Relaxed structures from a DFT study of Al on Si's site at the Si core of the basal 30° Shockley partial in SiC (P63mc)

They can include metastable forms and reference structures, such as a clean host or a free molecule. Learned potentials proposed many of the starting structures, and made any amorphous part.

The defect in the dipole's cell (AlC448Si447, charge +1), relaxed in r2SCAN:
896
Lattice="19.1785 -20.1684 -0.681 18.2296 20.1684 0.7312 0 0 12.3107" pbc="T T T"
C 20.722 -0.311 0.028
Si 11.869 0.265 0.049
Si 17.147 0.312 0.039
Si 20.819 -2.202 0.141
C 15.398 -0.33 0.092
C 17.27 -17.958 0.184
Si 20.836 -17.333 0.19
C 20.887 -15.443 0.244
C 20.897 -5.352 0.245
Si 19.105 -4.729 0.232
C 19.054 -2.833 0.164
C 24.425 -2.795 0.182
Si 15.492 -2.219 0.197
Si 26.215 -2.187 0.232
C 15.553 -15.434 0.28
Si 19.115 -14.808 0.255
C 19.141 -12.913 0.288
C 24.501 -12.928 0.311
Si 15.588 -12.285 0.323
Si 20.926 -12.29 0.289
C 15.592 -10.403 0.324
C 20.932 -10.399 0.301
Si 17.37 -9.771 0.301
Si 22.714 -9.765 0.322
C 17.362 -7.879 0.285
C 22.705 -7.862 0.316
Si 15.582 -7.26 0.3
Si 20.918 -7.245 0.284
C 15.562 -5.375 0.274
C 26.274 -5.317 0.348
Si 13.782 -4.755 0.313
Si 24.473 -4.703 0.276
C 13.743 -2.862 0.278
Si 10.25 -2.317 0.338
C 13.807 -12.901 0.363
C 10.256 -10.391 0.429
C 26.288 -10.406 0.381
Si 12.037 -9.772 0.376
Si 28.071 -9.771 0.448
C 12.033 -7.892 0.357
Si 10.253 -7.283 0.418
Si 26.283 -7.223 0.385
C 10.25 -5.413 0.422
C 28.066 -7.858 0.471
Si 8.479 -4.783 0.496
Si 29.898 -4.699 0.521
C 8.487 -2.906 0.535
C 29.968 -2.831 0.513
C 31.676 -5.358 0.587
Si 4.998 -2.221 0.648
Si 8.666 0.248 0.591
C 3.22 -2.845 0.662
Si 31.734 -2.212 0.665
C 5.073 -0.328 0.746
C 31.843 -0.3 0.817
Si 3.325 0.312 0.773
Si 35.42 0.319 0.828
Si 30.124 0.376 0.892
C 3.425 2.202 0.869
Si 7.05 2.787 0.936
C 8.848 2.114 0.988
C 30.214 2.257 1.01
Si 33.745 2.847 0.953
C 7.09 4.684 0.993
Si 5.304 5.337 0.961
Si 7.112 7.858 1.038
Si 10.698 5.296 1.121
Si 32.024 5.381 1.065
C 10.69 7.21 1.122
Si 28.501 2.945 1.154
C 28.478 4.797 1.168
C 26.709 7.295 1.238
Si 12.472 7.852 1.205
Si 28.486 7.909 1.175
C 12.465 9.753 1.213
Si 24.925 10.402 1.23
C 24.929 12.281 1.224
Si 12.473 12.92 1.242
C 24.996 2.268 1.338
C 12.498 4.683 1.259
C 23.181 4.757 1.332
Si 16.076 5.35 1.331
Si 26.705 5.423 1.251
C 16.053 7.246 1.284
C 21.384 7.266 1.314
Si 17.827 7.877 1.306
Si 23.151 7.901 1.289
C 17.818 9.765 1.292
C 23.15 9.777 1.268
Si 14.249 10.388 1.259
Si 19.595 10.401 1.293
C 14.254 12.288 1.278
C 19.604 12.293 1.299
Si 17.827 12.915 1.306
Si 23.158 12.91 1.27
C 17.853 14.804 1.334
C 23.174 14.792 1.299
Si 16.081 15.436 1.332
Si 21.41 15.432 1.334
C 14.342 2.189 1.427
C 19.708 2.216 1.439
Si 12.524 2.786 1.356
Si 17.916 2.838 1.434
Si 23.211 2.875 1.388
C 17.867 4.726 1.364
Si 21.399 5.378 1.35
C 16.133 17.333 1.39
Si 17.922 17.962 1.41
Si 19.809 0.321 1.547
Si 25.096 0.39 1.489
C 18 19.858 1.488
C 18.064 -0.321 1.583
C 23.379 -0.294 1.554
Si 14.453 0.299 1.605
C 19.93 -17.96 1.714
Si 18.169 -17.328 1.731
C 16.395 -2.846 1.736
C 21.732 -2.82 1.702
Si 18.15 -2.211 1.691
Si 23.504 -2.191 1.701
C 12.665 -0.352 1.697
C 18.215 -15.439 1.788
Si 16.45 -14.803 1.819
Si 21.793 -14.816 1.793
C 21.818 -12.917 1.825
Si 18.254 -12.289 1.832
Si 23.607 -12.296 1.848
C 18.26 -10.401 1.838
Si 20.039 -9.768 1.837
C 14.694 -7.88 1.847
C 20.03 -7.872 1.824
Si 18.248 -7.253 1.817
C 18.226 -5.364 1.783
C 23.581 -5.335 1.819
Si 16.441 -4.739 1.795
Si 21.782 -4.72 1.778
C 27.093 -2.769 1.802
Si 12.829 -2.234 1.81
C 16.471 -12.912 1.852
Si 12.925 -12.272 1.912
C 12.926 -10.398 1.906
C 23.609 -10.398 1.866
Si 14.703 -9.77 1.866
Si 25.393 -9.764 1.911
C 25.386 -7.853 1.916
Si 12.913 -7.264 1.884
Si 23.598 -7.234 1.859
C 12.894 -5.379 1.868
Si 11.114 -4.757 1.944
Si 27.17 -4.665 1.896
Si 9.364 -9.771 1.976
C 9.362 -7.898 1.963
Si 7.589 -7.274 2.023
Si 28.965 -7.216 2.028
C 7.598 -5.4 2.045
C 28.971 -5.306 2.04
C 11.068 -2.832 1.952
Si 5.838 -4.749 2.104
Si 32.579 -4.725 2.149
Si 7.665 -2.258 2.116
Al 29.008 -2.2 2.121
C 5.876 -2.856 2.161
C 32.626 -2.824 2.211
Si 2.348 -2.209 2.211
C 7.827 -0.367 2.194
Si 34.425 -2.206 2.253
C 2.418 -0.314 2.288
Si 0.666 0.318 2.309
Si 6.025 0.287 2.275
C 34.508 -0.307 2.35
C 29.168 -0.196 2.384
Si 32.752 0.328 2.38
C 6.125 2.174 2.442
Si 4.344 2.819 2.425
C 32.844 2.22 2.485
C 4.394 4.712 2.484
Si 9.781 2.727 2.619
Si 31.105 2.876 2.559
C 9.792 4.645 2.624
C 31.126 4.757 2.609
Si 8.001 5.308 2.557
C 8.008 7.22 2.582
C 27.582 2.354 2.719
Si 29.372 5.419 2.694
C 29.374 7.291 2.702
Si 9.793 7.848 2.65
C 9.787 9.753 2.676
Si 11.568 10.393 2.742
Si 27.613 0.555 2.765
C 25.82 4.799 2.812
Si 13.395 5.329 2.8
C 13.376 7.23 2.759
C 24.041 7.286 2.827
Si 15.154 7.866 2.811
Si 20.491 7.888 2.85
Si 25.815 7.909 2.782
C 15.144 9.758 2.805
C 20.486 9.771 2.831
C 25.815 9.778 2.761
Si 16.925 10.395 2.828
Si 22.261 10.405 2.811
C 11.568 12.301 2.766
C 16.932 12.291 2.84
C 22.268 12.291 2.811
Si 15.152 12.915 2.826
Si 20.495 12.916 2.838
C 11.608 2.135 2.898
C 22.356 2.231 2.946
Si 25.817 2.941 2.856
C 15.192 4.713 2.87
C 20.527 4.737 2.901
Si 18.743 5.363 2.895
Si 24.044 5.407 2.856
C 18.721 7.256 2.853
C 15.178 14.808 2.855
C 20.517 14.802 2.867
Si 18.749 15.435 2.883
C 18.795 17.33 2.939
C 17.04 2.206 2.983
Si 15.239 2.824 2.955
Si 20.572 2.85 2.964
C 15.407 -0.334 3.136
C 20.706 -0.312 3.104
C 26.039 -0.26 3.078
Si 17.151 0.311 3.096
Si 22.448 0.337 3.068
C 19.05 -2.834 3.244
Si 20.813 -2.202 3.222
C 17.268 -17.956 3.259
Si 20.837 -17.333 3.265
C 20.888 -15.443 3.321
Si 19.116 -14.809 3.332
C 15.563 -5.375 3.348
C 20.895 -5.353 3.323
Si 19.103 -4.73 3.311
C 13.744 -2.867 3.335
C 24.425 -2.792 3.284
Si 15.492 -2.222 3.262
Si 26.219 -2.172 3.293
Si 11.793 0.255 3.298
C 15.552 -15.432 3.356
C 13.806 -12.9 3.44
C 19.141 -12.913 3.365
C 24.499 -12.925 3.389
Si 15.588 -12.285 3.398
Si 20.927 -12.29 3.366
C 15.592 -10.402 3.399
C 20.931 -10.399 3.378
Si 17.37 -9.771 3.378
Si 22.714 -9.766 3.399
C 12.033 -7.892 3.434
C 17.362 -7.879 3.361
C 22.705 -7.863 3.394
Si 15.583 -7.26 3.377
Si 20.918 -7.246 3.362
C 26.275 -5.311 3.436
Si 13.783 -4.757 3.385
Si 24.473 -4.7 3.361
C 10.257 -10.389 3.506
C 26.288 -10.405 3.459
Si 12.037 -9.771 3.452
Si 28.071 -9.769 3.524
C 28.066 -7.856 3.547
Si 10.253 -7.285 3.486
Si 26.283 -7.22 3.467
C 10.248 -5.415 3.493
Si 8.476 -4.789 3.584
Si 29.898 -4.682 3.622
C 8.475 -2.917 3.646
Si 10.229 -2.315 3.599
C 31.673 -5.352 3.665
C 3.22 -2.844 3.733
C 29.979 -2.809 3.744
Si 5 -2.221 3.717
Si 31.74 -2.203 3.769
C 5.082 -0.327 3.789
Si 3.329 0.311 3.829
Si 8.594 0.262 3.84
C 31.833 -0.29 3.901
Si 35.419 0.321 3.901
C 3.427 2.201 3.943
Si 30.098 0.388 3.982
Si 7.036 2.802 4.021
Si 33.743 2.848 4.029
Si 5.3 5.342 4.039
C 8.812 2.138 4.085
C 30.202 2.266 4.103
C 7.082 4.694 4.073
Si 32.023 5.382 4.143
Si 7.112 7.858 4.115
C 10.219 -0.506 4.161
C 28.48 4.811 4.246
Si 10.7 5.296 4.196
C 10.691 7.21 4.198
Si 28.481 2.955 4.251
C 12.504 4.688 4.33
Si 26.705 5.428 4.331
C 26.708 7.299 4.315
Si 12.473 7.852 4.282
Si 28.486 7.911 4.252
C 12.465 9.753 4.29
C 23.149 9.779 4.346
Si 14.248 10.39 4.337
Si 24.925 10.404 4.307
C 24.929 12.283 4.301
Si 12.472 12.924 4.319
Si 23.158 12.911 4.345
C 24.985 2.262 4.416
Si 12.537 2.796 4.428
C 17.865 4.725 4.442
C 23.179 4.757 4.411
Si 16.075 5.349 4.409
Si 21.398 5.378 4.428
C 16.052 7.245 4.362
C 21.383 7.267 4.392
Si 17.826 7.877 4.384
Si 23.15 7.903 4.368
C 17.818 9.765 4.37
Si 19.595 10.401 4.371
C 14.253 12.29 4.355
C 19.604 12.293 4.377
Si 17.827 12.915 4.384
C 17.853 14.805 4.412
C 23.175 14.793 4.372
Si 16.081 15.437 4.408
Si 21.41 15.432 4.409
C 14.359 2.191 4.499
C 19.706 2.215 4.518
Si 17.914 2.836 4.513
Si 23.209 2.873 4.467
C 16.132 17.334 4.466
Si 17.922 17.962 4.486
C 23.347 -0.292 4.618
Si 19.798 0.32 4.627
Si 25.071 0.372 4.564
C 17.998 19.859 4.565
C 18.045 -0.32 4.663
Si 14.539 0.298 4.667
C 19.933 -17.961 4.79
Si 18.17 -17.329 4.808
C 16.384 -2.842 4.814
C 21.725 -2.823 4.782
Si 18.142 -2.21 4.77
Si 23.491 -2.185 4.78
C 12.849 -0.367 4.754
C 18.216 -15.44 4.865
Si 16.449 -14.803 4.896
Si 21.79 -14.812 4.871
C 16.47 -12.911 4.929
C 21.817 -12.915 4.903
Si 18.253 -12.289 4.909
Si 23.606 -12.296 4.926
C 18.259 -10.401 4.916
C 23.609 -10.398 4.945
Si 14.708 -9.774 4.944
Si 20.039 -9.769 4.915
C 14.706 -7.893 4.925
C 20.029 -7.872 4.902
Si 18.246 -7.253 4.895
Si 23.596 -7.236 4.937
C 12.928 -5.418 4.946
C 18.222 -5.364 4.861
C 23.578 -5.338 4.897
Si 16.436 -4.737 4.873
Si 21.779 -4.721 4.857
C 27.196 -2.74 4.9
Si 12.874 -2.26 4.883
Si 12.926 -12.269 4.99
C 12.928 -10.394 4.984
Si 25.393 -9.765 4.989
C 9.365 -7.89 5.041
C 25.386 -7.853 4.996
Si 12.931 -7.284 4.962
Si 11.154 -4.836 5.019
Si 27.189 -4.672 4.978
C 11.168 -3.008 5.021
Si 9.366 -9.767 5.054
Si 7.588 -7.276 5.102
Si 28.965 -7.228 5.104
C 7.59 -5.405 5.125
C 28.971 -5.325 5.12
Si 5.829 -4.755 5.182
Si 32.585 -4.721 5.225
C 5.844 -2.869 5.24
Si 7.602 -2.251 5.198
Si 29.039 -2.166 5.205
C 32.651 -2.822 5.295
Si 2.355 -2.209 5.288
Si 34.438 -2.204 5.334
C 7.615 -0.358 5.294
C 2.436 -0.313 5.364
C 34.518 -0.305 5.423
Si 0.674 0.317 5.384
Si 5.929 0.303 5.366
Si 32.766 0.334 5.45
C 29.149 -0.254 5.481
C 6.101 2.188 5.522
Si 4.333 2.831 5.505
C 32.846 2.224 5.561
Si 31.105 2.879 5.636
C 4.388 4.72 5.562
Si 8.003 5.309 5.634
Si 9.8 2.74 5.687
C 9.798 4.652 5.701
C 31.127 4.761 5.688
C 8.008 7.22 5.66
Si 9.793 7.847 5.728
C 27.586 2.377 5.786
Si 29.375 5.43 5.767
C 13.375 7.228 5.838
C 29.376 7.3 5.779
C 9.787 9.754 5.753
C 25.816 9.782 5.839
Si 11.569 10.392 5.819
C 11.569 12.3 5.844
C 10.245 -0.515 5.9
Si 25.83 2.938 5.919
C 25.82 4.802 5.888
Si 13.393 5.326 5.881
Si 24.046 5.407 5.933
C 18.722 7.256 5.93
C 24.041 7.287 5.904
Si 15.153 7.865 5.889
Si 20.492 7.888 5.928
Si 25.815 7.911 5.86
C 15.144 9.758 5.883
C 20.486 9.772 5.909
Si 16.925 10.394 5.906
Si 22.261 10.406 5.89
C 16.932 12.291 5.917
C 22.269 12.293 5.889
Si 15.153 12.915 5.903
Si 20.496 12.917 5.916
C 15.18 14.807 5.932
C 20.519 14.803 5.945
C 11.639 2.154 5.958
C 22.357 2.231 6.027
Si 15.236 2.823 6.036
Si 20.573 2.85 6.043
C 15.191 4.712 5.951
C 20.528 4.737 5.979
Si 18.743 5.363 5.973
Si 18.751 15.437 5.96
C 18.798 17.331 6.015
C 25.947 -0.286 6.086
Si 22.447 0.336 6.142
Si 27.586 0.555 6.138
C 17.038 2.206 6.065
C 15.399 -0.33 6.248
C 20.706 -0.313 6.184
Si 11.87 0.265 6.205
Si 17.148 0.312 6.195
C 17.27 -17.957 6.337
Si 20.835 -17.333 6.344
C 19.049 -2.834 6.321
C 24.429 -2.802 6.35
Si 20.811 -2.203 6.299
C 15.553 -15.433 6.434
C 20.887 -15.443 6.399
Si 19.115 -14.809 6.41
C 19.14 -12.914 6.443
Si 20.926 -12.291 6.444
C 17.362 -7.879 6.44
Si 20.917 -7.247 6.44
C 15.562 -5.375 6.429
C 20.894 -5.355 6.401
Si 19.103 -4.73 6.388
Si 24.471 -4.704 6.435
C 13.743 -2.862 6.434
Si 15.492 -2.219 6.353
Si 26.209 -2.153 6.361
C 13.806 -12.899 6.519
C 24.501 -12.928 6.466
Si 15.587 -12.284 6.478
C 15.593 -10.402 6.48
C 20.931 -10.399 6.456
C 26.287 -10.407 6.537
Si 12.037 -9.771 6.532
Si 17.37 -9.771 6.457
Si 22.713 -9.766 6.477
C 12.033 -7.891 6.512
C 22.704 -7.864 6.472
Si 15.583 -7.26 6.455
Si 26.284 -7.219 6.544
C 26.278 -5.303 6.512
Si 13.782 -4.755 6.469
Si 10.25 -2.317 6.493
C 10.257 -10.389 6.584
Si 28.071 -9.772 6.602
C 28.065 -7.859 6.625
Si 10.253 -7.283 6.574
C 10.25 -5.413 6.578
C 31.672 -5.348 6.741
Si 8.479 -4.783 6.651
Si 29.893 -4.7 6.686
C 8.487 -2.906 6.69
Si 8.666 0.248 6.746
C 3.22 -2.844 6.816
C 29.937 -2.796 6.754
Si 4.998 -2.221 6.803
Si 31.757 -2.197 6.83
C 5.072 -0.328 6.901
Si 3.324 0.312 6.927
C 31.877 -0.295 6.972
Si 35.421 0.321 6.978
Si 30.15 0.352 7.039
C 3.424 2.202 7.024
C 8.848 2.114 7.144
Si 7.05 2.787 7.091
Si 33.745 2.848 7.105
C 7.09 4.684 7.149
Si 5.303 5.337 7.116
C 30.204 2.249 7.171
Si 32.023 5.383 7.221
Si 7.112 7.857 7.193
Si 28.487 2.981 7.3
C 28.49 4.831 7.321
Si 10.698 5.296 7.276
C 10.691 7.21 7.277
Si 28.487 7.91 7.331
C 12.499 4.683 7.415
Si 26.71 5.429 7.403
C 16.053 7.246 7.44
C 26.708 7.301 7.392
Si 12.473 7.852 7.36
Si 23.151 7.901 7.445
C 12.465 9.753 7.368
C 17.818 9.765 7.448
C 23.15 9.778 7.424
Si 14.248 10.39 7.414
Si 19.596 10.401 7.449
Si 24.926 10.403 7.386
C 14.253 12.291 7.433
C 24.929 12.281 7.38
Si 12.472 12.923 7.396
Si 23.158 12.911 7.426
C 25 2.254 7.49
Si 12.524 2.786 7.511
Si 23.22 2.87 7.543
C 17.867 4.726 7.52
C 23.183 4.754 7.488
Si 16.076 5.35 7.486
Si 21.401 5.376 7.506
C 21.384 7.266 7.469
Si 17.827 7.877 7.462
C 19.604 12.293 7.454
Si 17.827 12.915 7.461
C 17.854 14.805 7.49
C 23.174 14.792 7.455
Si 16.083 15.438 7.486
Si 21.41 15.432 7.489
C 16.138 17.335 7.546
Si 25.073 0.357 7.626
C 14.343 2.189 7.582
C 19.708 2.216 7.597
Si 17.917 2.838 7.591
Si 17.926 17.963 7.565
C 18 19.859 7.64
C 18.064 -0.322 7.742
C 23.349 -0.299 7.709
Si 19.808 0.321 7.707
Si 18.148 -2.211 7.848
Si 14.454 0.299 7.761
C 19.93 -17.96 7.869
Si 18.169 -17.329 7.886
C 18.215 -15.44 7.943
Si 21.793 -14.816 7.948
C 18.224 -5.365 7.939
Si 21.78 -4.722 7.934
C 16.394 -2.846 7.892
C 21.73 -2.823 7.858
Si 23.5 -2.19 7.855
C 12.665 -0.352 7.853
Si 16.45 -14.803 7.974
C 16.471 -12.912 8.007
C 21.818 -12.917 7.98
Si 18.253 -12.289 7.987
Si 23.607 -12.296 8.003
C 18.259 -10.401 7.994
C 23.609 -10.399 8.022
Si 14.704 -9.769 8.022
Si 20.039 -9.769 7.993
C 14.695 -7.88 8.003
C 20.029 -7.873 7.98
Si 12.914 -7.264 8.04
Si 18.247 -7.253 7.973
Si 23.596 -7.236 8.015
C 12.894 -5.379 8.024
C 23.579 -5.337 7.976
Si 16.44 -4.739 7.951
C 27.204 -2.721 7.974
Si 12.829 -2.233 7.965
Si 12.926 -12.27 8.069
C 12.927 -10.396 8.062
Si 9.364 -9.772 8.132
Si 25.393 -9.765 8.066
C 9.363 -7.898 8.119
C 25.386 -7.852 8.072
Si 11.114 -4.757 8.1
Si 27.191 -4.665 8.055
C 11.068 -2.831 8.107
Si 7.589 -7.274 8.178
Si 28.965 -7.23 8.181
C 7.598 -5.4 8.201
C 28.974 -5.322 8.194
Si 5.838 -4.749 8.259
Si 32.583 -4.725 8.304
C 5.876 -2.856 8.316
Si 7.665 -2.258 8.271
Si 29.054 -2.17 8.28
C 7.826 -0.367 8.35
C 32.636 -2.825 8.368
Si 2.349 -2.209 8.366
Si 34.437 -2.205 8.41
C 2.418 -0.314 8.443
Si 6.025 0.287 8.43
C 34.525 -0.307 8.506
Si 0.666 0.318 8.464
Si 32.775 0.329 8.535
Si 27.647 0.551 8.519
C 29.28 -0.29 8.579
C 6.125 2.174 8.597
C 32.85 2.22 8.639
Si 4.344 2.819 8.581
C 4.394 4.712 8.639
Si 31.107 2.87 8.706
Si 8.001 5.308 8.712
C 8.008 7.219 8.737
Si 9.781 2.727 8.774
C 9.792 4.644 8.78
C 31.128 4.754 8.765
Si 29.377 5.425 8.848
Si 9.793 7.847 8.805
C 9.787 9.753 8.831
C 27.625 2.371 8.866
C 13.376 7.23 8.915
C 29.377 7.297 8.862
Si 25.816 7.908 8.937
C 25.816 9.778 8.917
Si 11.569 10.391 8.897
C 11.569 12.3 8.921
Si 25.854 2.929 8.99
C 15.192 4.713 9.026
C 25.829 4.794 8.962
Si 13.395 5.329 8.956
Si 24.052 5.402 9.008
C 18.722 7.255 9.008
C 24.044 7.283 8.982
Si 15.154 7.866 8.966
Si 20.492 7.887 9.005
C 15.144 9.759 8.96
C 20.486 9.771 8.987
Si 16.925 10.395 8.984
Si 22.261 10.405 8.967
C 16.932 12.291 8.995
C 22.268 12.291 8.967
Si 15.153 12.915 8.981
Si 20.495 12.916 8.994
C 15.179 14.808 9.01
C 20.518 14.802 9.023
Si 18.75 15.436 9.038
C 11.608 2.135 9.053
C 17.04 2.206 9.139
C 22.362 2.23 9.103
Si 15.239 2.824 9.11
Si 20.575 2.849 9.121
C 20.529 4.736 9.057
Si 18.744 5.362 9.051
C 18.798 17.33 9.094
C 26.074 -0.247 9.196
Si 22.456 0.337 9.226
C 15.407 -0.334 9.293
C 20.713 -0.312 9.269
Si 17.152 0.311 9.254
C 17.271 -17.957 9.416
Si 20.837 -17.334 9.421
C 19.051 -2.833 9.4
C 24.448 -2.79 9.423
Si 15.492 -2.222 9.418
Si 20.814 -2.203 9.377
Si 26.239 -2.14 9.449
C 15.553 -15.434 9.512
C 20.888 -15.443 9.477
Si 19.115 -14.809 9.487
C 19.141 -12.914 9.52
C 24.499 -12.926 9.544
Si 20.926 -12.291 9.521
C 20.931 -10.399 9.534
Si 17.37 -9.771 9.534
C 17.362 -7.879 9.517
C 22.704 -7.865 9.55
Si 15.583 -7.26 9.532
Si 20.917 -7.247 9.518
C 15.563 -5.375 9.504
C 20.894 -5.354 9.479
Si 13.783 -4.757 9.541
Si 19.103 -4.73 9.467
Si 24.478 -4.698 9.511
C 13.744 -2.867 9.491
Si 11.793 0.255 9.453
C 13.807 -12.901 9.596
Si 15.588 -12.285 9.554
C 15.592 -10.403 9.554
C 26.287 -10.408 9.614
Si 12.037 -9.772 9.608
Si 22.714 -9.767 9.555
C 12.033 -7.892 9.59
Si 10.253 -7.285 9.642
Si 26.284 -7.221 9.619
C 10.248 -5.415 9.648
C 26.28 -5.305 9.585
C 10.257 -10.39 9.663
Si 28.071 -9.773 9.679
C 28.065 -7.861 9.701
Si 8.476 -4.789 9.74
C 31.673 -5.352 9.82
Si 29.893 -4.711 9.765
C 8.475 -2.917 9.801
C 29.936 -2.81 9.812
Si 10.229 -2.315 9.754
C 3.221 -2.844 9.889
Si 5 -2.221 9.872
Si 31.756 -2.201 9.913
C 5.082 -0.327 9.944
Si 3.328 0.311 9.985
Si 8.594 0.262 9.996
C 31.878 -0.299 10.064
Si 35.423 0.32 10.062
Si 30.15 0.355 10.105
C 3.427 2.201 10.099
C 8.812 2.138 10.24
Si 7.036 2.802 10.176
Si 33.747 2.847 10.184
C 7.082 4.694 10.228
Si 5.3 5.341 10.195
C 10.219 -0.506 10.316
C 30.22 2.241 10.252
Si 32.025 5.382 10.297
Si 7.111 7.857 10.27
Si 28.507 2.944 10.367
C 28.488 4.803 10.406
Si 10.7 5.296 10.351
C 10.691 7.21 10.353
Si 12.473 7.851 10.437
Si 28.487 7.909 10.41
C 12.465 9.752 10.446
C 12.504 4.688 10.486
Si 26.712 5.42 10.48
C 16.053 7.245 10.518
C 21.385 7.266 10.547
C 26.71 7.294 10.47
Si 17.827 7.877 10.539
Si 23.153 7.9 10.522
C 17.818 9.765 10.525
C 23.15 9.777 10.502
Si 14.248 10.389 10.492
Si 19.596 10.4 10.526
Si 24.926 10.403 10.463
C 14.254 12.29 10.51
C 19.604 12.292 10.532
C 24.93 12.282 10.456
Si 12.472 12.92 10.475
Si 17.828 12.915 10.539
Si 23.158 12.911 10.501
C 23.175 14.793 10.528
C 25.005 2.268 10.564
Si 12.537 2.796 10.583
Si 23.219 2.873 10.618
C 17.866 4.725 10.597
C 23.184 4.755 10.565
Si 16.075 5.349 10.564
Si 21.402 5.377 10.583
C 17.854 14.804 10.568
Si 16.083 15.437 10.564
Si 21.41 15.432 10.565
C 16.138 17.333 10.621
Si 17.926 17.962 10.642
Si 25.118 0.39 10.682
C 14.359 2.191 10.654
C 19.707 2.215 10.674
Si 17.914 2.836 10.669
C 18.001 19.858 10.723
C 18.048 -0.32 10.821
C 23.392 -0.293 10.784
Si 14.538 0.298 10.823
Si 19.802 0.321 10.786
C 19.933 -17.961 10.947
C 21.734 -2.819 10.93
Si 18.144 -2.209 10.926
Si 23.505 -2.189 10.927
C 12.849 -0.367 10.909
Si 18.17 -17.33 10.965
C 18.216 -15.44 11.021
Si 21.79 -14.812 11.027
C 18.222 -5.363 11.017
C 23.581 -5.337 11.048
Si 16.436 -4.737 11.029
Si 21.783 -4.72 11.009
C 16.385 -2.842 10.97
Si 12.874 -2.26 11.039
Si 16.45 -14.803 11.052
C 16.471 -12.911 11.085
C 21.817 -12.915 11.059
Si 12.926 -12.272 11.146
Si 18.254 -12.289 11.065
Si 23.606 -12.296 11.081
C 12.927 -10.397 11.139
C 18.259 -10.401 11.072
C 23.609 -10.399 11.1
Si 14.708 -9.776 11.099
Si 20.039 -9.769 11.07
Si 25.393 -9.766 11.143
C 14.705 -7.893 11.081
C 20.029 -7.872 11.058
C 25.386 -7.855 11.147
Si 12.93 -7.285 11.117
Si 18.246 -7.252 11.051
Si 23.597 -7.236 11.09
C 12.928 -5.418 11.101
Si 27.187 -4.677 11.134
C 27.194 -2.738 11.057
Si 9.365 -9.768 11.21
C 9.365 -7.89 11.197
Si 11.154 -4.836 11.174
C 11.168 -3.008 11.177
Si 7.588 -7.276 11.257
Si 28.964 -7.233 11.259
C 7.59 -5.405 11.281
C 28.97 -5.332 11.268
Si 5.829 -4.755 11.338
Si 29.041 -2.202 11.348
Si 32.585 -4.726 11.384
C 5.844 -2.869 11.396
C 32.649 -2.828 11.441
Si 7.602 -2.251 11.353
Si 2.355 -2.209 11.444
C 7.614 -0.358 11.45
Si 34.438 -2.206 11.486
C 2.437 -0.314 11.52
Si 0.675 0.316 11.542
Si 5.928 0.303 11.521
C 29.181 -0.283 11.592
C 34.522 -0.308 11.588
Si 32.772 0.327 11.614
C 6.101 2.188 11.677
C 32.852 2.219 11.719
Si 4.333 2.831 11.661
C 4.388 4.72 11.717
Si 9.8 2.74 11.842
Si 31.115 2.876 11.783
C 31.13 4.757 11.842
Si 8.003 5.309 11.789
C 8.008 7.22 11.815
Si 27.623 0.529 11.916
C 27.603 2.33 11.938
C 9.797 4.652 11.856
Si 29.376 5.418 11.924
C 29.376 7.291 11.939
Si 9.793 7.847 11.883
C 9.787 9.753 11.909
C 25.828 4.791 12.042
Si 13.393 5.326 12.037
C 13.375 7.228 11.994
Si 15.153 7.865 12.044
Si 25.817 7.908 12.014
C 15.144 9.757 12.038
C 25.817 9.779 11.994
Si 11.57 10.39 11.975
Si 22.261 10.405 12.044
C 11.569 12.297 11.999
C 22.269 12.293 12.044
C 10.245 -0.515 12.055
C 11.639 2.154 12.113
Si 25.831 2.932 12.077
C 15.191 4.712 12.106
C 20.53 4.736 12.134
Si 18.744 5.362 12.128
Si 24.049 5.403 12.087
C 18.722 7.255 12.086
C 24.045 7.283 12.06
Si 20.492 7.887 12.082
C 20.486 9.771 12.064
Si 16.925 10.394 12.061
C 16.933 12.29 12.073
Si 15.153 12.913 12.059
Si 20.496 12.916 12.071
C 15.181 14.805 12.087
C 20.519 14.803 12.1
Si 18.751 15.436 12.116
C 17.037 2.206 12.22
C 22.364 2.231 12.178
Si 15.235 2.823 12.191
Si 20.576 2.849 12.196
C 18.799 17.331 12.172
C 26.058 -0.268 12.316
Si 22.468 0.339 12.299
